Relaxed structures: AgMg(110) on TiC(001) (rock salt structure)

The metal film is strained to fit the substrate, and the learned potential PET-MAD placed it. DFT then relaxed the substrate's upper half and the film's two nearest planes, with the rest of the film rigid.

The interface (24 Ag, 40 C, 24 Mg and 40 Ti atoms), relaxed in r2SCAN+rVV10:
128
Lattice="3.0553 6.1106 0 -12.2212 6.1106 0 0 0 26.7693" pbc="T T F"
C -1.527 1.527 5.5
C -7.638 4.582 5.5
C -4.583 4.582 5.5
C -1.527 4.582 5.5
C 1.528 4.582 5.5
C -10.693 7.637 5.5
C -7.638 7.637 5.5
C -4.583 7.637 5.5
C -1.527 7.637 5.5
C -7.638 10.693 5.5
Ti 0 0 5.599
Ti -6.11 3.055 5.599
Ti -3.055 3.055 5.599
Ti 0 3.055 5.599
Ti -9.165 6.11 5.599
Ti -6.11 6.11 5.599
Ti -3.055 6.11 5.599
Ti 0 6.11 5.599
Ti -9.165 9.166 5.599
Ti -6.11 9.166 5.599
C 0 0 7.687
Ti -1.528 1.528 7.687
C -6.111 3.055 7.687
C -3.055 3.055 7.687
C 0 3.055 7.687
Ti -7.638 4.583 7.687
Ti -4.583 4.583 7.687
Ti -1.528 4.583 7.687
Ti 1.528 4.583 7.687
C -9.166 6.111 7.687
C -6.111 6.111 7.687
C -3.055 6.111 7.687
C 0 6.111 7.687
Ti -10.694 7.638 7.687
Ti -7.638 7.638 7.687
Ti -4.583 7.638 7.687
Ti -1.528 7.638 7.687
C -9.166 9.166 7.687
C -6.111 9.166 7.687
Ti -7.638 10.694 7.687
Ti -0.009 3.04 9.815
Ti -6.105 3.067 9.807
Ti -3.048 3.067 9.812
C -7.64 4.59 9.844
C -4.58 4.602 9.847
C 1.517 4.57 9.847
Ti -9.17 6.104 9.803
Ti -6.106 6.123 9.803
Ti -3.049 6.125 9.812
Ti 0 6.11 9.808
C -7.636 7.635 9.846
C -1.515 7.651 9.847
Ti -9.17 9.155 9.812
Ti -6.11 9.17 9.813
Ti -9.168 12.206 9.811
C -1.528 1.521 9.858
C -1.528 4.586 9.861
C -10.694 7.616 9.856
C -4.575 7.647 9.851
C -7.645 10.691 9.862
Ti -1.519 1.506 11.92
Ti 1.485 4.525 11.881
Ti -7.642 4.58 11.889
Ti -4.599 4.631 11.889
Ti -1.541 4.597 11.93
Ti -10.677 7.595 11.91
Ti -7.62 7.649 11.893
Ti -4.556 7.68 11.917
Ti -1.488 7.688 11.889
Ti -7.662 10.66 11.933
C -6.1 3.09 12.024
C -9.177 9.136 12.019
C -6.112 9.171 12.035
C 0 3.006 12.082
C -3.064 3.098 12.107
C -9.143 6.091 12.15
C -6.11 6.138 12.09
C 0 6.107 12.083
C 3.019 6.062 12.142
C -3.023 6.161 12.104
Mg 0.191 2.316 14.292
Ag -6.264 3.477 14.292
Mg -3.376 3.899 14.315
Mg 2.237 5.473 14.345
Mg -7.869 6.124 14.323
Ag -5.243 6.296 14.337
Mg -2.582 6.818 14.296
Ag -9.121 8.832 14.284
Mg -6.154 9.174 14.262
Ag -10.451 5.938 14.451
Ag 0.322 7.465 14.483
Ag -0.604 4.829 14.596
Ag -4.504 2.459 16.508
Ag 1.257 3.706 16.529
Ag -6.978 7.616 16.547
Ag -8.484 4.639 16.598
Mg -4.238 8.128 16.552
Mg -8.172 10.237 16.573
Ag -0.309 0.603 16.687
Mg -1.62 3.069 16.653
Mg -5.68 5.015 16.655
Ag -2.878 5.583 16.693
Mg -9.757 7.283 16.662
Mg -0.064 6.168 16.824
Ag -2.379 1.562 18.902
Mg 0.422 2.071 18.902
Ag -6.453 3.599 18.902
Mg -3.652 4.108 18.902
Ag -0.851 4.617 18.902
Mg 1.949 5.127 18.902
Ag -10.527 5.636 18.902
Mg -7.726 6.145 18.902
Ag -4.925 6.654 18.902
Mg -2.124 7.164 18.902
Ag -8.999 8.691 18.902
Mg -6.198 9.2 18.902
Ag -0.342 0.544 21.227
Ag -4.416 2.581 21.227
Mg -1.615 3.09 21.227
Ag 1.186 3.599 21.227
Ag -8.49 4.617 21.227
Mg -5.689 5.127 21.227
Ag -2.888 5.636 21.227
Mg -0.088 6.145 21.227
Mg -9.763 7.164 21.227
Ag -6.962 7.673 21.227
Mg -4.161 8.182 21.227
Mg -8.235 10.219 21.227

The strained film alone (24 Ag and 24 Mg atoms), relaxed in r2SCAN+rVV10:
48
Lattice="3.0553 6.1106 0 -12.2212 6.1106 0 0 0 26.7693" pbc="T T F"
Mg 0.391 2.08 14.281
Mg -3.615 4.1 14.282
Mg 1.979 5.069 14.26
Mg -7.729 6.126 14.271
Mg -2.143 7.224 14.269
Mg -6.185 9.195 14.293
Ag -2.388 1.466 14.509
Ag -6.43 3.671 14.51
Ag -0.82 4.724 14.499
Ag -10.523 5.686 14.474
Ag -4.934 6.621 14.519
Ag -9.002 8.658 14.514
Ag -0.35 0.531 16.602
Ag -4.409 2.583 16.616
Mg -1.613 3.092 16.634
Ag 1.183 3.6 16.611
Ag -8.484 4.617 16.627
Ag -2.882 5.648 16.602
Ag -6.965 7.671 16.614
Mg -5.681 5.13 16.699
Mg -0.088 6.144 16.708
Mg -9.771 7.153 16.682
Mg -4.158 8.187 16.651
Mg -8.231 10.221 16.662
Ag -2.379 1.562 18.902
Mg 0.422 2.071 18.902
Ag -6.453 3.599 18.902
Mg -3.652 4.108 18.902
Ag -0.851 4.617 18.902
Mg 1.949 5.127 18.902
Ag -10.527 5.636 18.902
Mg -7.726 6.145 18.902
Ag -4.925 6.654 18.902
Mg -2.124 7.164 18.902
Ag -8.999 8.691 18.902
Mg -6.198 9.2 18.902
Ag -0.342 0.544 21.227
Ag -4.416 2.581 21.227
Mg -1.615 3.09 21.227
Ag 1.186 3.599 21.227
Ag -8.49 4.617 21.227
Mg -5.689 5.127 21.227
Ag -2.888 5.636 21.227
Mg -0.088 6.145 21.227
Mg -9.763 7.164 21.227
Ag -6.962 7.673 21.227
Mg -4.161 8.182 21.227
Mg -8.235 10.219 21.227

The substrate's slab alone (40 C and 40 Ti atoms), relaxed in r2SCAN+rVV10:
80
Lattice="3.0553 6.1106 0 -12.2212 6.1106 0 0 0 26.7693" pbc="T T F"
C -1.527 1.527 5.5
C -7.638 4.582 5.5
C -4.583 4.582 5.5
C -1.527 4.582 5.5
C 1.528 4.582 5.5
C -10.693 7.637 5.5
C -7.638 7.637 5.5
C -4.583 7.637 5.5
C -1.527 7.637 5.5
C -7.638 10.693 5.5
Ti 0 0 5.599
Ti -6.11 3.055 5.599
Ti -3.055 3.055 5.599
Ti 0 3.055 5.599
Ti -9.165 6.11 5.599
Ti -6.11 6.11 5.599
Ti -3.055 6.11 5.599
Ti 0 6.11 5.599
Ti -9.165 9.166 5.599
Ti -6.11 9.166 5.599
C 0 0 7.687
Ti -1.528 1.528 7.687
C -6.111 3.055 7.687
C -3.055 3.055 7.687
C 0 3.055 7.687
Ti -7.638 4.583 7.687
Ti -4.583 4.583 7.687
Ti -1.528 4.583 7.687
Ti 1.528 4.583 7.687
C -9.166 6.111 7.687
C -6.111 6.111 7.687
C -3.055 6.111 7.687
C 0 6.111 7.687
Ti -10.694 7.638 7.687
Ti -7.638 7.638 7.687
Ti -4.583 7.638 7.687
Ti -1.528 7.638 7.687
C -9.166 9.166 7.687
C -6.111 9.166 7.687
Ti -7.638 10.694 7.687
Ti 0 0 9.822
C -1.528 1.528 9.841
Ti -6.111 3.055 9.822
Ti -3.055 3.055 9.822
Ti 0 3.055 9.822
C -7.638 4.583 9.841
C -4.583 4.583 9.841
C -1.528 4.583 9.841
C 1.528 4.583 9.841
Ti -9.166 6.111 9.822
Ti -6.111 6.111 9.822
Ti -3.055 6.111 9.822
Ti 0 6.111 9.822
C -10.694 7.638 9.841
C -7.638 7.638 9.841
C -4.583 7.638 9.841
C -1.528 7.638 9.841
Ti -9.166 9.166 9.822
Ti -6.111 9.166 9.822
C -7.638 10.693 9.841
Ti -1.528 1.527 11.923
Ti -7.638 4.583 11.923
Ti -4.583 4.583 11.923
Ti -1.527 4.583 11.923
Ti 1.528 4.583 11.923
Ti -10.693 7.638 11.923
Ti -7.638 7.638 11.923
Ti -4.583 7.638 11.923
Ti -1.528 7.638 11.923
Ti -7.638 10.693 11.923
C 0 0.001 12.029
C -6.111 3.056 12.029
C -3.056 3.056 12.029
C 0 3.056 12.029
C -9.166 6.112 12.029
C -6.111 6.112 12.029
C -3.056 6.112 12.029
C 0 6.112 12.029
C -9.166 9.167 12.029
C -6.111 9.167 12.029

The strained film alone (24 Ag and 24 Mg atoms), relaxed in r2SCAN+rVV10:
48
Lattice="3.0553 6.1106 0 -12.2212 6.1106 0 0 0 26.7693" pbc="T T F"
Mg 0.599 2.475 14.281
Mg -3.475 4.512 14.281
Mg 2.127 5.53 14.281
Mg -7.548 6.549 14.281
Mg -1.947 7.567 14.281
Mg -6.021 9.604 14.281
Ag -2.2 1.966 14.54
Ag -6.274 4.003 14.54
Ag -0.672 5.021 14.54
Ag -10.347 6.039 14.54
Ag -4.746 7.058 14.54
Ag -8.82 9.095 14.54
Ag -0.162 0.945 16.624
Ag -4.236 2.982 16.624
Ag 1.366 4 16.624
Ag -8.309 5.019 16.624
Ag -2.708 6.037 16.624
Ag -6.782 8.074 16.624
Mg -1.435 3.491 16.716
Mg -5.508 5.528 16.716
Mg 0.093 6.547 16.716
Mg -9.582 7.565 16.716
Mg -3.981 8.584 16.716
Mg -8.054 10.62 16.716
Ag -2.198 1.963 18.958
Mg 0.603 2.473 18.958
Ag -6.272 4 18.958
Mg -3.471 4.509 18.958
Ag -0.67 5.019 18.958
Mg 2.131 5.528 18.958
Ag -10.345 6.037 18.958
Mg -7.545 6.546 18.958
Ag -4.744 7.056 18.958
Mg -1.943 7.565 18.958
Ag -8.818 9.092 18.958
Mg -6.017 9.602 18.958
Ag -0.161 0.945 21.283
Ag -4.235 2.982 21.283
Mg -1.434 3.491 21.283
Ag 1.367 4 21.283
Ag -8.308 5.019 21.283
Mg -5.508 5.528 21.283
Ag -2.707 6.037 21.283
Mg 0.094 6.546 21.283
Mg -9.581 7.565 21.283
Ag -6.781 8.074 21.283
Mg -3.98 8.583 21.283
Mg -8.054 10.62 21.283
